Relaxed surfaces of Y17SbFe6O36 (P1)

Miller indices refer to the conventional cell with roughly a = 7.1 Å, b = 21.2 Å, c = 5.4 Å, alpha = 90.0°, beta = 90.0°, gamma = 102.9°. A slab's termination, or an adsorbate's site, needn't be the most stable one. Unless it was free, the lattice is the bulk crystal's, which may come from another functional.

A (010) slab (6 Fe, 36 O, 1 Sb and 17 Y atoms, net moment 30 μB), relaxed in r2SCAN with the first 40 atoms held:
60
Lattice="5.4314 0 0 -0.0067 7.1043 0 0 0 34.9885" pbc="T T F"
O 0.732 3.452 10.825
Y 5.133 5.776 11.174
O 0.857 0.643 11.278
Fe 5.306 2.133 11.887
O 3.443 1.933 12.053
Y 2.417 3.954 12.643
O 3.647 5.817 12.791
O 0.934 5.533 13.015
Y 2.171 0.348 13.316
O 0.855 2.379 13.471
O 3.571 3.639 14.556
Y 4.881 5.676 14.732
O 3.657 0.491 15.009
O 0.94 0.204 15.232
Y 5.138 2.069 15.421
O 0.726 4.099 15.968
Fe 2.586 3.892 16.144
O 3.567 5.385 16.73
Y 2.422 0.239 16.868
O 3.437 2.564 17.191
O 0.717 1.875 17.721
Y 5.14 4.205 18.08
O 0.85 6.163 18.191
Fe 5.306 0.55 18.795
O 3.445 0.346 18.951
Y 2.427 2.373 19.534
O 3.658 4.24 19.693
O 0.943 3.949 19.919
Y 2.172 5.873 20.218
O 0.859 0.807 20.371
O 3.575 2.056 21.447
Y 4.891 4.093 21.637
O 3.652 6 21.92
O 0.936 5.735 22.121
Y 5.14 0.483 22.318
O 0.724 2.505 22.88
Fe 2.59 2.29 23.038
O 3.568 3.777 23.649
Y 2.413 5.714 23.775
O 3.507 1.024 24.084
O 3.797 5.363 7.653
Y 4.895 0.262 8.091
O 3.712 2.043 8.198
O 0.902 1.859 8.344
Y 5.073 3.636 8.59
O 0.799 5.69 9.035
Fe 2.666 5.495 9.118
Y 2.393 1.855 9.902
O 3.604 6.981 9.879
O 3.469 4.165 10.247
O 0.773 0.254 24.626
Y 5.057 2.594 24.991
O 0.962 4.531 25.263
O 3.43 5.926 25.848
Fe 5.293 6.091 25.813
Y 2.274 0.725 26.343
O 3.412 2.727 26.423
O 0.864 2.379 26.793
Sb 2.015 3.996 27.01
O 0.794 6.533 27.274

A (010) slab (6 Fe, 36 O, 1 Sb and 17 Y atoms, net moment 30 μB), relaxed in r2SCAN with the first 49 atoms held:
60
Lattice="5.4314 0 0 -0.0067 7.1043 0 0 0 34.9885" pbc="T T F"
O 3.797 5.363 6.403
Y 4.895 0.262 6.841
O 3.712 2.043 6.948
O 0.902 1.859 7.094
Y 5.073 3.636 7.34
O 0.799 5.69 7.785
Fe 2.666 5.495 7.868
O 3.604 6.981 8.629
Y 2.393 1.855 8.652
O 3.469 4.165 8.997
O 0.732 3.452 9.575
Y 5.133 5.776 9.924
O 0.857 0.643 10.028
Fe 5.306 2.133 10.637
O 3.443 1.933 10.803
Y 2.417 3.954 11.393
O 3.647 5.817 11.541
O 0.934 5.533 11.765
Y 2.171 0.348 12.066
O 0.855 2.379 12.221
O 3.571 3.639 13.306
Y 4.881 5.676 13.482
O 3.657 0.491 13.759
O 0.94 0.204 13.982
Y 5.138 2.069 14.171
O 0.726 4.099 14.718
Fe 2.586 3.892 14.894
O 3.567 5.385 15.48
Y 2.422 0.239 15.618
O 3.437 2.564 15.941
O 0.717 1.875 16.471
Y 5.14 4.205 16.83
O 0.85 6.163 16.941
Fe 5.306 0.55 17.545
O 3.445 0.346 17.701
Y 2.427 2.373 18.284
O 3.658 4.24 18.443
O 0.943 3.949 18.669
Y 2.172 5.873 18.968
O 0.859 0.807 19.121
O 3.575 2.056 20.197
Y 4.891 4.093 20.387
O 3.652 6 20.67
O 0.936 5.735 20.871
Y 5.14 0.483 21.068
O 0.724 2.505 21.63
Fe 2.59 2.29 21.788
O 3.568 3.777 22.399
Y 2.413 5.714 22.525
O 3.425 0.942 22.816
O 0.711 0.25 23.388
Y 5.045 2.567 23.742
O 0.941 4.513 24.009
O 3.397 5.892 24.621
Fe 5.261 6.062 24.569
Y 2.238 0.703 25.092
O 3.385 2.698 25.147
O 0.843 2.367 25.543
Sb 2.005 3.984 25.75
O 0.766 6.504 26.028

A (010) slab with H added as an adsorbate (6 Fe, 1 H, 36 O, 1 Sb and 17 Y atoms, net moment 29 μB), relaxed in r2SCAN with the first 49 atoms held:
61
Lattice="5.4314 0 0 -0.0067 7.1043 0 0 0 34.9885" pbc="T T F"
O 0.794 6.533 6.464
Sb 2.015 3.996 6.729
O 0.864 2.379 6.945
O 3.412 2.727 7.315
Y 2.274 0.725 7.396
O 3.43 5.926 7.89
Fe 5.293 6.091 7.926
O 0.962 4.531 8.475
Y 5.057 2.594 8.748
O 0.773 0.254 9.112
O 3.507 1.024 9.655
Y 2.413 5.714 9.964
O 3.568 3.777 10.09
Fe 2.59 2.29 10.7
O 0.724 2.505 10.858
Y 5.14 0.483 11.42
O 0.936 5.735 11.618
O 3.652 6 11.818
Y 4.891 4.093 12.101
O 3.575 2.056 12.291
O 0.859 0.807 13.368
Y 2.172 5.873 13.521
O 0.943 3.949 13.819
O 3.658 4.24 14.045
Y 2.427 2.373 14.205
O 3.445 0.346 14.788
Fe 5.306 0.55 14.944
O 0.85 6.163 15.547
Y 5.14 4.205 15.658
O 0.717 1.875 16.017
O 3.437 2.564 16.547
Y 2.422 0.239 16.87
O 3.567 5.385 17.008
Fe 2.586 3.892 17.595
O 0.726 4.099 17.771
Y 5.138 2.069 18.318
O 0.94 0.204 18.506
O 3.657 0.491 18.73
Y 4.881 5.676 19.006
O 3.571 3.639 19.182
O 0.855 2.379 20.268
Y 2.171 0.348 20.423
O 0.934 5.533 20.723
O 3.647 5.817 20.948
Y 2.417 3.954 21.096
O 3.443 1.933 21.685
Fe 5.306 2.133 21.852
O 0.857 0.643 22.461
Y 5.133 5.776 22.564
O 0.752 3.486 22.891
O 3.515 4.117 23.527
Y 2.41 1.867 23.853
O 3.579 6.964 23.944
Fe 2.411 5.492 24.164
O 0.658 5.707 24.677
Y 5.073 3.644 25.207
O 0.873 1.857 25.379
O 3.683 2.071 25.618
Y 4.886 0.269 25.686
O 4.471 5.326 26.759
H 3.815 5.11 27.426

A (010) slab (6 Fe, 36 O, 1 Sb and 17 Y atoms, net moment 30 μB), relaxed in r2SCAN with the first 49 atoms held:
60
Lattice="5.4314 0 0 -0.0067 7.1043 0 0 0 34.9885" pbc="T T F"
O 0.794 6.533 6.464
Sb 2.015 3.996 6.729
O 0.864 2.379 6.945
O 3.412 2.727 7.315
Y 2.274 0.725 7.396
O 3.43 5.926 7.89
Fe 5.293 6.091 7.926
O 0.962 4.531 8.475
Y 5.057 2.594 8.748
O 0.773 0.254 9.112
O 3.507 1.024 9.655
Y 2.413 5.714 9.964
O 3.568 3.777 10.09
Fe 2.59 2.29 10.7
O 0.724 2.505 10.858
Y 5.14 0.483 11.42
O 0.936 5.735 11.618
O 3.652 6 11.818
Y 4.891 4.093 12.101
O 3.575 2.056 12.291
O 0.859 0.807 13.368
Y 2.172 5.873 13.521
O 0.943 3.949 13.819
O 3.658 4.24 14.045
Y 2.427 2.373 14.205
O 3.445 0.346 14.788
Fe 5.306 0.55 14.944
O 0.85 6.163 15.547
Y 5.14 4.205 15.658
O 0.717 1.875 16.017
O 3.437 2.564 16.547
Y 2.422 0.239 16.87
O 3.567 5.385 17.008
Fe 2.586 3.892 17.595
O 0.726 4.099 17.771
Y 5.138 2.069 18.318
O 0.94 0.204 18.506
O 3.657 0.491 18.73
Y 4.881 5.676 19.006
O 3.571 3.639 19.182
O 0.855 2.379 20.268
Y 2.171 0.348 20.423
O 0.934 5.533 20.723
O 3.647 5.817 20.948
Y 2.417 3.954 21.096
O 3.443 1.933 21.685
Fe 5.306 2.133 21.852
O 0.857 0.643 22.461
Y 5.133 5.776 22.564
O 0.69 3.502 22.888
O 3.439 4.165 23.503
Y 2.391 1.864 23.835
O 3.596 6.987 23.863
Fe 2.655 5.505 24.63
O 0.79 5.701 24.713
Y 5.055 3.648 25.148
O 0.889 1.875 25.378
O 3.7 2.051 25.548
Y 4.887 0.27 25.646
O 3.788 5.375 26.095
